Relaxed point defects in In2Te5 (C2/c)

Each is one defect in a periodic cell, named by the atoms that it adds and removes. Nearby atoms may have rearranged, and its site needn't be the most stable one. Unless it was free, the lattice is the bulk crystal's, which may come from another functional.

One interstitial C atom (CIn36Te90, charge -2), loosely relaxed in r2SCAN+rVV10:
127
Lattice="8.3196 -6.4998 0.0065 8.3196 6.4998 0.0065 1.1111 -6.4998 40.7015" pbc="T T T"
Te 5.218 -2.223 1.24
Te 13.529 -0.033 1.266
Te 5.232 2.161 1.276
Te 9.551 4.377 1.637
Te 9.532 -4.287 1.663
Te 9.554 0.009 1.681
In 16.111 0.043 2.236
In 7.821 2.202 2.231
In 7.774 -2.114 2.262
Te 12.943 -2.008 3.321
Te 4.615 0.16 3.299
Te 12.929 2.313 3.294
In 9.725 -4.294 4.531
In 9.733 0.022 4.545
In 9.741 4.372 4.51
Te 7.989 -6.474 5.129
Te 8 2.205 5.132
Te 7.981 -2.142 5.167
Te 4.012 -2.212 5.41
Te 4.008 2.103 5.418
Te 12.32 -0.063 5.462
Te 5.864 -4.179 8.081
Te 14.181 -2.016 8.085
Te 5.865 0.154 8.08
Te 9.817 -4.014 8.499
Te 1.497 -1.845 8.493
Te 9.813 0.324 8.504
In 11.594 -1.83 8.962
In 3.279 0.333 8.96
In 11.597 2.5 8.967
Te 6.489 -6.026 10.191
Te 6.493 -1.693 10.191
Te 6.491 2.642 10.189
In 9.694 -3.993 11.389
In 1.372 -1.827 11.381
In 9.691 0.341 11.393
Te 11.474 -6.175 11.871
Te 3.155 -4.007 11.866
Te 11.474 -1.841 11.869
Te 7.124 -4.187 12.313
Te 15.442 -2.02 12.321
Te 7.121 0.146 12.316
Te 9.018 -6.514 14.972
Te 9.018 -2.18 14.971
Te 9.017 2.151 14.968
Te 13.375 -4.221 15.232
Te 5.055 -2.053 15.223
Te 13.375 0.112 15.227
In 11.629 -6.381 15.824
In 3.31 -4.214 15.813
In 11.629 -2.048 15.822
Te 8.413 -8.443 17.078
Te 8.416 -4.108 17.079
Te 8.413 0.225 17.077
In 5.242 -6.374 18.114
In 13.558 -4.211 18.125
In 5.241 -2.044 18.117
Te 11.813 -6.383 18.706
Te 3.493 -4.215 18.692
Te 11.814 -2.048 18.704
Te 7.792 -6.503 19.139
Te 7.793 -2.167 19.139
Te 7.79 2.165 19.139
Te 10.066 -8.683 21.583
Te 10.068 -4.34 21.589
Te 10.067 0.011 21.562
Te 6.011 -4.471 22.003
Te 14.341 -2.307 22.038
Te 6.019 -0.137 22.047
In 4.273 -2.308 22.639
In 12.592 -0.142 22.63
In 12.594 -4.475 22.66
Te 9.422 -6.716 23.681
Te 9.414 -2.385 23.672
Te 9.422 1.941 23.658
In 6.237 -4.487 24.919
In 14.548 -2.312 24.954
In 6.217 -0.145 24.975
Te 4.47 -6.636 25.488
Te 12.791 -4.46 25.526
Te 4.472 -2.323 25.503
Te 8.854 -8.691 25.749
Te 8.859 -4.346 25.73
Te 8.855 -0.018 25.747
Te 10.717 -6.503 28.216
Te 10.703 -2.169 28.408
Te 2.502 -4.528 28.574
Te 6.458 -4.64 28.731
Te 6.461 -9.008 28.811
Te 6.365 -0.29 28.764
In 8.228 -6.83 29.313
In 8.177 -2.441 29.345
In 16.536 -4.715 29.378
Te 11.297 -4.504 30.278
Te 11.256 -8.876 30.522
Te 3.385 -6.757 31.044
In 6.192 -4.684 31.619
In 6.287 -9.024 31.702
In 14.34 -6.796 31.664
Te 8.034 -6.826 32.169
Te 7.839 -2.455 32.211
Te 16.234 -4.773 32.258
Te 11.751 -6.519 32.477
C 4.341 -5.362 32.565
Te 12.015 -2.56 32.682
Te 2.984 -3.77 33.005
Te 4.868 -6.3 34.516
Te 13.593 -8.601 35.244
Te 13.624 -4.348 35.388
Te 9.602 -0.152 35.568
Te 9.362 -8.542 35.662
Te 9.299 -4.61 35.677
In 7.933 -10.934 36.158
In 7.82 -2.259 36.254
In 7.189 -6.655 36.419
Te 4.628 -4.307 37.022
Te 4.964 -8.497 37.261
Te 12.988 -6.486 37.507
In 9.915 -0.087 38.424
In 9.757 -8.694 38.468
In 9.814 -4.463 38.468
Te 8.13 -10.965 39.075
Te 8.153 -2.225 39.14
Te 12.385 -8.818 39.336
Te 8.119 -6.57 39.33
Te 4.179 -6.414 39.319
Te 12.323 -4.467 39.535

One interstitial C atom (CIn36Te90, charge -1, atomic moments summing to 0.6 μB), loosely relaxed in r2SCAN+rVV10:
127
Lattice="8.3196 -6.4998 0.0065 8.3196 6.4998 0.0065 1.1111 -6.4998 40.7015" pbc="T T T"
Te 5.212 -2.223 1.243
Te 13.526 -0.041 1.265
Te 5.22 2.161 1.278
Te 9.537 4.375 1.638
Te 9.525 -4.289 1.662
Te 9.538 0.012 1.678
In 16.102 0.045 2.24
In 7.804 2.204 2.237
In 7.767 -2.123 2.263
Te 12.929 -2.01 3.327
Te 4.601 0.159 3.309
Te 12.918 2.313 3.301
In 9.718 -4.289 4.541
In 9.729 4.375 4.523
In 9.722 0.03 4.554
Te 7.977 -6.466 5.123
Te 7.984 2.208 5.126
Te 7.968 -2.135 5.155
Te 4.011 -2.211 5.398
Te 12.318 -0.052 5.446
Te 4.006 2.111 5.411
Te 5.863 -4.18 8.083
Te 14.181 -2.016 8.088
Te 5.863 0.15 8.081
Te 9.818 -4.016 8.5
Te 1.499 -1.848 8.493
Te 9.818 0.322 8.506
In 11.596 -1.834 8.972
In 3.279 0.33 8.968
In 11.599 2.498 8.978
Te 6.49 -6.033 10.191
Te 6.493 -1.701 10.191
Te 6.486 2.633 10.191
In 9.693 -3.996 11.393
In 1.373 -1.829 11.385
In 9.691 0.338 11.398
Te 11.473 -6.177 11.876
Te 3.153 -4.01 11.872
Te 11.473 -1.845 11.875
Te 7.118 -4.187 12.31
Te 15.438 -2.021 12.315
Te 7.117 0.145 12.311
Te 9.018 -6.513 14.973
Te 9.017 -2.18 14.973
Te 9.018 2.152 14.973
Te 13.378 -4.225 15.231
Te 5.062 -2.057 15.223
Te 13.38 0.107 15.229
In 11.632 -6.385 15.816
In 3.314 -4.218 15.806
In 11.631 -2.051 15.815
Te 8.414 -8.448 17.069
Te 8.417 -4.113 17.07
Te 8.414 0.219 17.07
In 5.245 -6.384 18.108
In 13.563 -4.22 18.117
In 5.245 -2.054 18.109
Te 11.818 -6.392 18.702
Te 3.498 -4.224 18.691
Te 11.818 -2.056 18.701
Te 7.794 -6.506 19.132
Te 7.794 -2.173 19.133
Te 7.793 2.16 19.133
Te 10.063 -8.684 21.601
Te 10.063 -4.352 21.603
Te 10.06 0.001 21.581
Te 6.021 -4.476 22.004
Te 14.349 -2.305 22.025
Te 6.028 -0.138 22.037
In 12.605 -4.473 22.643
In 4.284 -2.31 22.629
In 12.599 -0.143 22.619
Te 9.421 -6.715 23.678
Te 9.421 -2.387 23.669
Te 9.431 1.942 23.663
In 6.232 -4.49 24.904
In 14.556 -2.309 24.925
In 6.227 -0.146 24.945
Te 4.474 -6.64 25.485
Te 12.805 -4.459 25.516
Te 4.484 -2.32 25.501
Te 8.846 -4.34 25.737
Te 8.852 -8.692 25.756
Te 8.853 -0.01 25.759
Te 10.737 -6.535 28.272
Te 10.731 -2.159 28.492
Te 2.517 -4.464 28.614
Te 6.434 -8.992 28.824
Te 6.451 -4.617 28.754
Te 6.384 -0.271 28.805
In 8.207 -6.818 29.297
In 16.538 -4.676 29.378
In 8.183 -2.434 29.371
Te 11.312 -4.517 30.319
Te 11.349 -8.809 30.543
Te 3.336 -6.745 31.042
In 6.216 -4.712 31.628
In 6.299 -9.002 31.709
In 14.419 -6.807 31.695
Te 8.067 -6.826 32.167
Te 7.866 -2.48 32.247
Te 16.275 -4.729 32.269
Te 11.843 -6.503 32.549
C 4.371 -5.369 32.601
Te 12.022 -2.547 32.682
Te 3.05 -3.774 33.014
Te 4.872 -6.323 34.568
Te 13.549 -8.595 35.243
Te 13.607 -4.35 35.363
Te 9.576 -0.155 35.535
Te 9.292 -4.613 35.615
Te 9.354 -8.559 35.652
In 7.917 -10.943 36.162
In 7.808 -2.28 36.19
In 7.203 -6.672 36.413
Te 4.61 -4.315 37.081
Te 4.902 -8.541 37.211
Te 12.94 -6.476 37.481
In 9.789 -4.45 38.408
In 9.886 -0.11 38.397
In 9.746 -8.699 38.467
Te 8.12 -10.974 39.059
Te 8.103 -2.233 39.074
Te 12.38 -8.783 39.34
Te 8.104 -6.559 39.285
Te 4.145 -6.44 39.309
Te 12.312 -4.422 39.478

One interstitial C atom (CIn36Te90, charge +1, atomic moments summing to 0.6 μB), loosely relaxed in r2SCAN+rVV10:
127
Lattice="8.3196 -6.4998 0.0065 8.3196 6.4998 0.0065 1.1111 -6.4998 40.7015" pbc="T T T"
Te 5.25 -2.121 1.194
Te 13.559 0.029 1.208
Te 5.229 2.194 1.209
Te 9.546 -4.174 1.643
Te 9.531 0.181 1.579
Te 9.529 4.519 1.64
In 7.778 -6.313 2.247
In 7.805 -2.001 2.208
In 7.783 2.354 2.222
Te 4.624 -4.055 3.274
Te 12.938 -1.907 3.288
Te 4.619 0.263 3.289
In 9.743 -4.155 4.547
In 9.772 0.185 4.495
In 9.741 4.517 4.549
Te 7.988 -6.326 5.121
Te 8.008 -1.974 5.078
Te 8.006 2.323 5.091
Te 12.361 -4.296 5.377
Te 4.041 -2.131 5.367
Te 12.372 0.053 5.362
Te 5.881 -4.192 8.055
Te 14.199 -2.03 8.06
Te 5.878 0.137 8.054
Te 9.843 -4.055 8.456
Te 1.523 -1.892 8.451
Te 9.843 0.277 8.452
In 11.617 -1.878 8.959
In 3.295 0.287 8.953
In 11.617 2.451 8.96
Te 6.498 -6.107 10.157
Te 6.495 -1.773 10.158
Te 6.497 2.557 10.158
In 9.693 -4.049 11.355
In 1.372 -1.883 11.35
In 9.691 0.283 11.351
Te 3.147 -4.061 11.841
Te 11.467 -1.892 11.846
Te 3.148 0.273 11.839
Te 7.109 -4.197 12.254
Te 15.426 -2.028 12.259
Te 7.108 0.139 12.253
Te 8.99 -6.49 14.954
Te 8.99 -2.158 14.953
Te 8.991 2.176 14.956
Te 13.347 -4.219 15.225
Te 5.025 -2.053 15.225
Te 13.346 0.114 15.231
In 11.602 -6.379 15.811
In 3.282 -4.214 15.808
In 11.601 -2.049 15.81
Te 8.402 -8.459 17.042
Te 8.404 -4.126 17.042
Te 8.402 0.205 17.042
In 5.225 -6.382 18.104
In 13.552 -4.213 18.104
In 5.223 -2.045 18.105
Te 11.803 -6.379 18.706
Te 3.483 -4.217 18.705
Te 11.802 -2.056 18.705
Te 7.783 -6.489 19.107
Te 7.782 -2.157 19.107
Te 7.788 2.175 19.108
Te 10.027 -8.659 21.629
Te 10.011 -4.334 21.653
Te 10.018 -0.026 21.654
Te 6.013 -4.444 22.044
Te 14.328 -2.273 22.037
Te 6.011 -0.106 22.031
In 12.585 -4.446 22.621
In 4.269 -2.281 22.621
In 12.586 -0.113 22.639
Te 9.408 -6.712 23.689
Te 9.411 -2.37 23.71
Te 9.406 1.97 23.693
In 6.204 -4.439 24.927
In 14.515 -2.277 24.918
In 6.197 -0.102 24.911
Te 4.465 -6.601 25.522
Te 12.768 -4.436 25.512
Te 4.46 -2.27 25.508
Te 8.805 -8.677 25.778
Te 8.788 -4.332 25.847
Te 8.801 0.03 25.792
Te 10.757 -2.314 28.424
Te 10.783 -6.772 28.518
Te 2.431 -4.506 28.46
Te 6.377 -8.958 28.844
Te 6.38 -0.34 28.833
Te 6.348 -4.659 29.146
In 16.453 -4.657 29.318
In 8.177 -2.505 29.339
In 8.17 -6.823 29.368
Te 11.37 -0.452 30.514
Te 11.361 -9.148 30.596
Te 11.382 -4.799 30.586
In 6.233 -8.962 31.716
In 14.556 -6.859 31.711
In 6.606 -4.629 32.058
Te 16.271 -4.651 32.233
Te 8.203 -2.326 32.245
Te 8.177 -6.957 32.279
Te 11.965 -2.363 32.616
Te 11.986 -6.707 32.659
Te 3.181 -4.577 32.882
C 5.166 -4.564 33.76
Te 5.244 -2.571 35.029
Te 5.211 -6.32 35.063
Te 13.599 -4.432 35.283
Te 9.58 -8.787 35.541
Te 9.647 -4.461 35.541
Te 9.569 -0.23 35.58
In 7.86 -6.592 36.05
In 7.904 -11.003 36.135
In 7.787 -2.371 36.144
Te 13.001 -6.796 37.164
Te 12.95 -2.548 37.377
Te 4.541 -4.51 37.494
In 9.732 -8.797 38.413
In 9.75 -4.525 38.43
In 9.742 -0.205 38.461
Te 7.942 -6.645 38.95
Te 8.041 -10.994 39.02
Te 7.986 -2.365 39.018
Te 12.335 -8.674 39.35
Te 3.988 -6.547 39.452
Te 12.322 -4.344 39.451

One interstitial C atom (CIn36Te90, charge +3, atomic moments summing to 0.6 μB), loosely relaxed in r2SCAN+rVV10:
127
Lattice="8.3196 -6.4998 0.0065 8.3196 6.4998 0.0065 1.1111 -6.4998 40.7015" pbc="T T T"
C 6.267 -0.01 0.194
Te 5.763 -1.892 1.059
Te 5.694 1.833 1.084
Te 13.899 0.063 1.308
Te 9.908 -4.22 1.744
Te 9.854 4.422 1.733
Te 9.938 0.101 1.824
In 8.161 -6.376 2.321
In 8.204 -2.06 2.428
In 8.169 2.243 2.402
Te 13.295 -1.888 3.295
Te 4.909 -4.297 3.494
Te 4.901 0.047 3.498
In 10.109 -4.21 4.64
In 10.036 4.447 4.622
In 10.15 0.106 4.723
Te 8.345 -6.369 5.21
Te 8.37 -2.054 5.294
Te 8.346 2.248 5.271
Te 4.427 2.153 5.446
Te 4.372 -2.134 5.468
Te 12.909 0.057 5.53
Te 14.017 -2.134 8.012
Te 5.725 -4.272 8.052
Te 5.797 0.048 8.138
Te 9.74 -4.212 8.532
Te 1.424 -2.018 8.514
Te 9.775 0.137 8.534
In 11.497 -2.052 9.091
In 3.198 0.144 9.058
In 11.495 2.333 9.091
Te 6.365 -6.297 10.21
Te 6.397 -1.901 10.212
Te 6.391 2.348 10.257
In 9.578 -4.212 11.447
In 1.26 -2.001 11.435
In 9.637 0.14 11.461
Te 11.36 -2.059 11.947
Te 3.047 0.133 11.932
Te 11.356 2.33 11.947
Te 6.969 -4.335 12.288
Te 15.277 -2.09 12.284
Te 7.006 0.09 12.293
Te 8.796 -2.211 14.923
Te 8.796 2.175 14.932
Te 8.819 -6.516 14.965
Te 13.149 -4.259 15.233
Te 4.834 -2.105 15.223
Te 13.132 0.066 15.224
In 3.078 -4.257 15.833
In 11.393 -2.097 15.84
In 11.424 -6.429 15.852
Te 8.197 0.14 17.038
Te 8.223 -8.516 17.056
Te 8.214 -4.207 17.051
In 5.065 -6.423 18.1
In 13.389 -4.26 18.115
In 5.07 -2.095 18.107
Te 11.656 -6.428 18.726
Te 3.328 -4.256 18.709
Te 11.65 -2.092 18.717
Te 7.634 -6.5 19.102
Te 7.65 -2.15 19.081
Te 7.645 2.144 19.089
Te 9.95 -8.621 21.63
Te 9.962 -4.298 21.614
Te 9.964 0.059 21.631
Te 5.941 -4.382 21.992
Te 14.266 -2.232 22.008
Te 5.94 -0.062 22.011
In 12.522 -4.397 22.625
In 4.194 -2.223 22.618
In 12.538 -0.058 22.617
Te 9.366 -6.608 23.676
Te 9.371 -2.291 23.668
Te 9.361 2.021 23.675
In 6.179 -4.381 24.877
In 14.491 -2.222 24.892
In 6.175 -0.057 24.896
Te 4.438 -6.543 25.486
Te 12.754 -4.382 25.501
Te 4.434 -2.218 25.493
Te 8.759 -8.57 25.8
Te 8.784 -4.272 25.753
Te 8.785 0.036 25.76
Te 10.755 -6.539 28.45
Te 2.362 -4.381 28.42
Te 10.676 -2.224 28.421
Te 14.622 -6.667 28.843
Te 6.302 -4.501 28.823
Te 6.272 -8.87 28.864
In 8.07 -6.714 28.872
In 16.421 -4.53 29.329
In 8.091 -2.335 29.307
Te 11.291 -9.002 30.546
Te 11.268 -0.308 30.506
Te 11.27 -4.628 30.552
In 6.142 -8.873 31.728
In 14.469 -6.686 31.719
In 6.154 -4.514 31.691
Te 7.95 -6.685 32.144
Te 16.248 -4.511 32.242
Te 7.921 -2.348 32.222
Te 3.582 -4.408 32.632
Te 11.887 -2.195 32.644
Te 11.892 -6.547 32.652
In 7.971 -6.556 35.063
Te 13.6 -8.671 35.322
Te 13.608 -4.314 35.308
Te 5.225 -6.477 35.363
Te 9.688 -0.062 35.508
Te 9.695 -8.727 35.648
Te 9.702 -4.382 35.595
In 7.917 -10.921 36.082
In 7.915 -2.213 36.08
Te 13.031 -6.696 37.396
Te 4.75 -4.5 37.426
Te 13.044 -2.38 37.402
In 9.896 -0.084 38.37
In 9.815 -8.793 38.511
In 9.841 -4.351 38.459
Te 8.01 -6.545 38.895
Te 8.097 -10.966 39.007
Te 8.104 -2.193 38.996
Te 12.376 -8.597 39.501
Te 4.074 -6.474 39.493
Te 12.397 -4.347 39.476

One interstitial P atom (In36PTe90, charge -3), loosely relaxed in r2SCAN+rVV10:
127
Lattice="8.3196 -6.4998 0.0065 8.3196 6.4998 0.0065 1.1111 -6.4998 40.7015" pbc="T T T"
Te 5.058 -2.142 1.098
Te 13.591 0.04 1.249
Te 5.272 2.195 1.216
Te 9.565 -4.226 1.545
Te 9.624 0.179 1.471
Te 9.54 4.47 1.601
In 7.723 -1.991 2.028
In 7.84 2.274 2.219
In 7.828 -6.358 2.258
Te 4.638 0.153 3.236
Te 12.966 2.41 3.238
Te 13.002 -1.979 3.344
In 9.829 -4.197 4.428
In 9.865 0.129 4.371
In 9.763 4.462 4.504
Te 8.039 -2.012 4.999
Te 8.07 -6.345 5.137
Te 8.078 2.246 5.101
Te 4.061 -2.118 5.352
Te 12.432 0.05 5.397
Te 4.103 2.161 5.37
P 7.869 -2.071 7.505
Te 14.205 -2.049 8.11
Te 6.191 -0.013 8.121
Te 6.164 -4.107 8.179
Te 9.906 -4.211 8.478
Te 1.655 -1.934 8.54
Te 9.887 0.279 8.482
In 11.58 -1.95 8.96
In 11.8 2.371 9.023
In 3.545 0.25 9.086
Te 6.478 2.473 10.13
Te 6.498 -6.377 10.209
Te 6.585 -1.929 10.544
In 9.701 -4.164 11.356
In 1.391 -1.958 11.367
In 9.737 0.295 11.363
Te 11.434 -1.956 11.856
Te 3.193 -4.1 11.978
Te 3.132 0.207 12.023
Te 7.137 -4.361 12.359
Te 15.498 -2.071 12.434
Te 7.176 0.255 12.382
Te 8.97 -6.489 14.982
Te 8.961 -2.126 14.98
Te 8.964 2.246 15.019
Te 5.008 -1.999 15.243
Te 13.322 0.154 15.233
Te 13.323 -4.179 15.257
In 3.27 -4.164 15.832
In 11.573 -2.004 15.838
In 11.569 -6.333 15.881
Te 8.391 -8.422 17.083
Te 8.384 -4.115 17.062
Te 8.38 0.245 17.085
In 5.209 -6.341 18.11
In 13.532 -4.174 18.137
In 5.211 -2.005 18.121
Te 11.807 -6.346 18.799
Te 3.479 -4.177 18.753
Te 11.791 -2.01 18.752
Te 7.761 -2.136 19.139
Te 7.745 -6.445 19.165
Te 7.75 2.187 19.18
Te 9.966 -8.645 21.625
Te 9.966 -4.305 21.627
Te 9.97 0.025 21.624
Te 5.931 -4.414 22.016
Te 14.248 -2.255 22.015
Te 5.921 -0.092 22.01
In 12.515 -4.426 22.662
In 4.19 -2.258 22.67
In 12.519 -0.088 22.659
Te 9.345 -6.697 23.689
Te 9.347 -2.354 23.692
Te 9.348 1.969 23.692
In 6.152 -4.425 24.908
In 14.472 -2.262 24.909
In 6.158 -0.097 24.904
Te 4.407 -6.588 25.543
Te 12.729 -4.422 25.553
Te 4.409 -2.256 25.562
Te 8.761 -8.652 25.796
Te 8.763 -4.306 25.796
Te 8.767 0.02 25.806
Te 10.605 -6.65 28.406
Te 2.287 -4.486 28.398
Te 10.598 -2.319 28.411
Te 14.562 -6.811 28.87
Te 6.242 -4.644 28.865
Te 14.565 -2.476 28.858
In 8.031 -6.822 29.34
In 8.027 -2.489 29.345
In 16.354 -4.659 29.351
Te 11.229 -9.128 30.535
Te 11.228 -4.797 30.535
Te 11.23 -0.464 30.542
In 6.116 -8.992 31.749
In 14.434 -6.824 31.771
In 6.121 -4.661 31.772
Te 7.905 -6.817 32.231
Te 16.221 -4.646 32.241
Te 7.904 -2.482 32.236
Te 3.531 -4.469 32.647
Te 11.842 -6.642 32.653
Te 11.852 -2.308 32.656
Te 5.365 -6.439 35.23
Te 13.692 -8.616 35.266
Te 13.696 -4.319 35.268
Te 9.715 -8.739 35.511
Te 9.707 -4.419 35.515
Te 9.718 -0.074 35.527
In 7.973 -10.909 36.142
In 7.956 -6.586 36.134
In 7.977 -2.249 36.138
Te 4.768 -4.508 37.344
Te 4.756 -8.872 37.407
Te 13.07 -6.66 37.389
In 9.905 -8.755 38.407
In 9.904 -4.428 38.415
In 9.903 -0.08 38.422
Te 8.153 -10.908 39.027
Te 8.148 -6.592 39.016
Te 8.161 -2.244 39.022
Te 12.457 -8.638 39.43
Te 4.141 -6.479 39.427
Te 12.428 -4.33 39.51

One interstitial P atom (In36PTe90, charge -1), loosely relaxed in r2SCAN+rVV10:
127
Lattice="8.3196 -6.4998 0.0065 8.3196 6.4998 0.0065 1.1111 -6.4998 40.7015" pbc="T T T"
Te 13.458 0.103 1.024
Te 5.226 2.347 1.128
Te 5.009 -1.942 1.38
Te 9.365 -3.97 1.63
Te 9.409 0.309 1.583
Te 9.435 4.7 1.656
In 7.623 -6.151 2.163
In 7.605 -1.795 2.23
In 7.705 2.514 2.233
Te 12.841 -1.947 3.095
Te 12.832 2.27 3.202
Te 4.338 0.398 3.556
In 9.489 -3.948 4.532
In 9.68 0.324 4.47
In 9.557 4.824 4.555
Te 7.669 -6.075 5.039
Te 7.832 -1.731 5.114
Te 7.984 2.525 5.116
Te 12.292 0.042 5.242
Te 12.155 -3.887 5.328
P 3.294 -0.792 5.653
Te 4.352 -2.978 5.863
Te 14.338 -2.176 8.234
Te 6.04 -0.014 8.234
Te 6.101 -4.443 8.346
Te 9.931 -4.238 8.523
Te 9.966 0.067 8.521
Te 1.506 -2.157 8.623
In 3.328 0.01 8.706
In 11.732 2.263 8.923
In 11.735 -2.091 9.049
Te 6.647 -1.939 10.338
Te 6.628 2.367 10.334
Te 6.654 -6.34 10.399
In 9.864 -4.298 11.409
In 9.861 0.118 11.408
In 1.548 -2.083 11.484
Te 3.331 0.066 11.813
Te 11.583 -2.095 11.938
Te 11.647 2.239 11.913
Te 7.309 -4.339 12.421
Te 7.288 0.012 12.382
Te 15.629 -2.277 12.481
Te 9.02 -6.571 15.005
Te 9.024 -2.218 15.022
Te 9.034 2.087 15.027
Te 13.394 -4.293 15.244
Te 5.088 -2.119 15.231
Te 13.412 0.034 15.246
In 11.646 -6.455 15.788
In 3.348 -4.288 15.788
In 11.651 -2.117 15.813
Te 8.426 -8.516 17.086
Te 8.421 -4.18 17.096
Te 8.435 0.15 17.101
In 5.247 -6.44 18.118
In 13.564 -4.277 18.122
In 5.246 -2.103 18.111
Te 11.815 -6.445 18.699
Te 3.503 -4.275 18.696
Te 11.821 -2.11 18.712
Te 7.789 -6.563 19.154
Te 7.776 -2.241 19.169
Te 7.778 2.104 19.167
Te 9.987 -8.681 21.588
Te 9.989 -4.347 21.588
Te 9.987 -0.011 21.586
Te 5.964 -4.465 22.016
Te 14.284 -2.294 22.021
Te 5.965 -0.131 22.012
In 12.54 -4.465 22.604
In 4.219 -2.299 22.598
In 12.536 -0.132 22.608
Te 9.361 -6.721 23.646
Te 9.364 -2.387 23.646
Te 9.363 1.946 23.646
In 6.14 -4.454 24.902
In 14.461 -2.286 24.908
In 6.14 -0.122 24.899
Te 4.395 -6.615 25.486
Te 12.716 -4.448 25.488
Te 4.394 -2.283 25.483
Te 8.756 -8.668 25.738
Te 8.755 -4.333 25.738
Te 8.755 -0.002 25.736
Te 10.611 -6.596 28.381
Te 2.291 -4.432 28.376
Te 10.612 -2.263 28.384
Te 14.569 -6.759 28.813
Te 6.249 -4.591 28.808
Te 14.57 -2.425 28.813
In 8.032 -6.771 29.287
In 16.35 -4.606 29.293
In 8.032 -2.438 29.288
Te 11.238 -9.072 30.494
Te 11.235 -4.739 30.494
Te 11.236 -0.405 30.496
In 6.127 -8.938 31.703
In 14.449 -6.774 31.711
In 6.128 -4.607 31.705
Te 7.908 -6.758 32.176
Te 16.226 -4.591 32.183
Te 7.909 -2.427 32.179
Te 11.864 -6.595 32.598
Te 3.545 -4.423 32.596
Te 11.864 -2.261 32.602
Te 5.357 -6.357 35.242
Te 13.687 -8.52 35.254
Te 13.661 -4.197 35.265
Te 9.693 -8.644 35.504
Te 9.704 -4.325 35.508
Te 9.711 0.041 35.494
In 7.953 -10.813 36.109
In 7.953 -6.484 36.123
In 7.983 -2.141 36.094
Te 4.732 -8.74 37.349
Te 4.748 -4.405 37.35
Te 13.055 -6.582 37.354
In 9.872 -8.652 38.393
In 1.561 -6.478 38.38
In 9.869 -4.317 38.401
Te 8.125 -10.805 38.985
Te 8.128 -6.481 38.998
Te 8.135 -2.131 38.963
Te 12.424 -8.548 39.401
Te 4.107 -6.351 39.406
Te 12.422 -4.185 39.409

One interstitial P atom (In36PTe90, charge +1), loosely relaxed in r2SCAN+rVV10:
127
Lattice="8.3196 -6.4998 0.0065 8.3196 6.4998 0.0065 1.1111 -6.4998 40.7015" pbc="T T T"
Te 5.212 -2.065 1.155
Te 13.533 0.091 1.153
Te 5.209 2.282 1.17
Te 9.506 4.535 1.548
Te 9.524 -4.135 1.56
Te 9.539 0.21 1.582
In 7.771 -6.289 2.138
In 7.785 -1.955 2.128
In 7.775 2.366 2.151
Te 12.923 -1.864 3.201
Te 4.574 0.283 3.203
Te 12.908 2.468 3.21
In 9.677 -4.134 4.436
In 9.669 4.549 4.418
In 9.723 0.222 4.459
Te 7.937 -6.295 5.039
Te 7.965 -1.95 5.015
Te 7.961 2.368 5.047
Te 12.273 -4.224 5.3
Te 3.946 -2.077 5.269
Te 12.323 0.104 5.34
Te 5.7 0.21 7.602
Te 5.913 -3.953 7.946
Te 14.119 -1.989 7.932
Te 9.838 -4.068 8.51
Te 1.544 -1.829 8.505
P 7.028 -1.7 8.506
Te 9.916 0.396 8.543
In 11.57 -1.867 8.991
In 11.681 2.581 9.046
In 3.333 0.317 9.05
Te 6.499 2.615 9.92
Te 6.531 -6.248 10.211
Te 6.761 -1.911 11.035
In 9.578 -4.007 11.425
In 1.483 -1.792 11.42
In 9.888 0.378 11.453
Te 3.293 -3.944 11.932
Te 11.482 -1.93 11.885
Te 3.248 0.367 11.896
Te 15.383 -1.944 12.026
Te 7.344 0.43 12.502
Te 7.272 -4.897 12.66
Te 9.017 -2.328 14.991
Te 9.112 -6.719 15.06
Te 9.026 2.115 15.06
Te 13.391 -4.325 15.332
Te 5.107 -2.191 15.303
Te 13.345 -0.043 15.312
In 11.7 -6.52 15.945
In 3.334 -4.331 15.886
In 11.597 -2.197 15.919
Te 8.43 -4.265 17.11
Te 8.451 -8.571 17.184
Te 8.402 0.104 17.158
In 5.247 -6.51 18.195
In 13.572 -4.324 18.223
In 5.256 -2.181 18.197
Te 11.85 -6.511 18.816
Te 3.5 -4.34 18.762
Te 11.813 -2.171 18.792
Te 7.841 -2.283 19.143
Te 7.807 -6.594 19.207
Te 7.803 2.009 19.231
Te 10.025 -8.735 21.631
Te 10.031 -4.401 21.633
Te 10.03 -0.069 21.63
Te 5.995 -4.502 22.043
Te 14.32 -2.348 22.053
Te 6 -0.186 22.061
In 12.579 -4.515 22.661
In 4.247 -2.342 22.663
In 12.581 -0.177 22.651
Te 9.399 -6.762 23.694
Te 9.404 -2.43 23.694
Te 9.403 1.901 23.693
In 6.201 -4.509 24.941
In 14.52 -2.345 24.951
In 6.198 -0.181 24.955
Te 4.454 -6.671 25.515
Te 12.772 -4.505 25.531
Te 4.452 -2.343 25.533
Te 8.818 -8.731 25.771
Te 8.818 -4.398 25.771
Te 8.82 -0.066 25.774
Te 10.637 -6.632 28.416
Te 2.317 -4.467 28.41
Te 10.638 -2.301 28.416
Te 14.598 -6.772 28.836
Te 6.278 -4.606 28.827
Te 14.598 -2.44 28.835
In 8.054 -6.783 29.317
In 16.375 -4.616 29.325
In 8.055 -2.45 29.316
Te 11.259 -9.072 30.513
Te 11.257 -4.739 30.515
Te 11.256 -0.406 30.514
In 6.142 -8.95 31.719
In 14.463 -6.783 31.727
In 6.142 -4.618 31.718
Te 7.919 -6.771 32.21
Te 16.24 -4.604 32.219
Te 7.92 -2.439 32.21
Te 11.876 -6.624 32.616
Te 3.556 -4.457 32.609
Te 11.876 -2.29 32.616
Te 13.667 -8.609 35.269
Te 5.346 -6.442 35.263
Te 13.666 -4.277 35.269
Te 9.715 -8.718 35.518
Te 9.719 -4.388 35.513
Te 9.717 -0.052 35.514
In 7.967 -10.89 36.083
In 7.966 -6.555 36.084
In 7.97 -2.224 36.078
Te 4.761 -8.809 37.34
Te 13.073 -6.643 37.342
Te 4.76 -4.474 37.337
In 9.892 -8.722 38.39
In 9.897 -4.387 38.386
In 9.893 -0.057 38.387
Te 8.149 -10.885 38.984
Te 8.152 -6.547 38.987
Te 8.149 -2.219 38.977
Te 12.441 -8.6 39.409
Te 4.122 -6.432 39.4
Te 12.444 -4.266 39.41
